Relaxed crystal structures

Ca4P2Se (R-3m), relaxed in r2SCAN:
{"group": "R-3m", "cell": {"a": 4.402, "c": 34.368}, "sites": [["Ca", "6c", 0, 0, 0.1999], ["Ca", "6c", 0, 0, 0.3847], ["P", "6c", 0, 0, 0.1055], ["Se", "3a", 0, 0, 0]]}

Ca4P2Se (Pnma), relaxed in r2SCAN:
{"group": "Pnma", "cell": {"a": 11.847, "b": 4.268, "c": 14.483}, "sites": [["Se", "4c", 0.7363, 0.25, 0.6476], ["P", "4c", 0.4415, 0.25, 0.1122], ["P", "4c", 0.3926, 0.25, 0.6054], ["Ca", "4c", 0.2325, 0.25, 0.1948], ["Ca", "4c", 0.1489, 0.25, 0.4949], ["Ca", "4c", 0.4805, 0.25, 0.7897], ["Ca", "4c", 0.4391, 0.25, 0.4124]]}

Ca4P2Se (Cmcm), relaxed in r2SCAN:
{"group": "Cmcm", "cell": {"a": 4.116, "b": 13.815, "c": 13.44}, "sites": [["Se", "4c", 0, 0.3815, 0.25], ["P", "8f", 0, 0.1309, 0.0711], ["Ca", "4c", 0, 0.0312, 0.25], ["Ca", "4b", 0, 0.5, 0], ["Ca", "8f", 0, 0.2327, 0.6114]]}

Ca4P2Se (Pbam), relaxed in r2SCAN:
{"group": "Pbam", "cell": {"a": 7.31, "b": 12.022, "c": 4.293}, "sites": [["Se", "2a", 0, 0, 0], ["P", "4h", 0.0738, 0.3188, 0.5], ["Ca", "4h", 0.2639, 0.038, 0.5], ["Ca", "4g", 0.3433, 0.2807, 0]]}

Ca4P2Se (Cc), relaxed in r2SCAN:
{"group": "Cc", "cell": {"a": 8.8, "b": 12.404, "c": 7.587, "beta": 125.37}, "sites": [["Ca", "4a", 0, 0.0006, 0], ["Ca", "4a", 0.0927, 0.4271, 0.879], ["Ca", "4a", 0.1293, 0.25, 0.2379], ["Ca", "4a", 0.33, 0.1903, 0.8779], ["P", "4a", 0.2594, 0.3761, 0.6182], ["P", "4a", 0.4531, 0.3118, 0.2554], ["Se", "4a", 0.3249, 0.0591, 0.4973]]}

Ca4P2Se (Pnma), relaxed in r2SCAN:
{"group": "Pnma", "cell": {"a": 13.922, "b": 4.128, "c": 13.301}, "sites": [["Se", "4c", 0.1273, 0.75, 0.9199], ["P", "4c", 0.1422, 0.25, 0.2174], ["P", "4c", 0.1125, 0.25, 0.5867], ["Ca", "4c", 0.0218, 0.25, 0.3887], ["Ca", "4c", 0.0303, 0.75, 0.1286], ["Ca", "4c", 0.2238, 0.25, 0.7651], ["Ca", "4c", 0.2515, 0.25, 0.0397]]}

Ca4P2Se (Pnma), relaxed in r2SCAN:
{"group": "Pnma", "cell": {"a": 14.601, "b": 3.96, "c": 12.886}, "sites": [["Ca", "4c", 0.0236, 0.25, 0.1152], ["Ca", "4c", 0.272, 0.25, 0.5295], ["Ca", "4c", 0.0633, 0.25, 0.4083], ["Ca", "4c", 0.3055, 0.25, 0.2612], ["Se", "4c", 0.3582, 0.25, 0.7369], ["P", "4c", 0.117, 0.25, 0.9126], ["P", "4c", 0.128, 0.75, 0.5553]]}

Ca4P2Te (Pnma), relaxed in r2SCAN:
{"group": "Pnma", "cell": {"a": 12.185, "b": 4.339, "c": 14.837}, "sites": [["Te", "4c", 0.7414, 0.25, 0.6496], ["P", "4c", 0.4352, 0.25, 0.1109], ["P", "4c", 0.4029, 0.25, 0.6069], ["Ca", "4c", 0.2238, 0.25, 0.1825], ["Ca", "4c", 0.1369, 0.25, 0.4922], ["Ca", "4c", 0.4985, 0.25, 0.7856], ["Ca", "4c", 0.4387, 0.25, 0.4178]]}
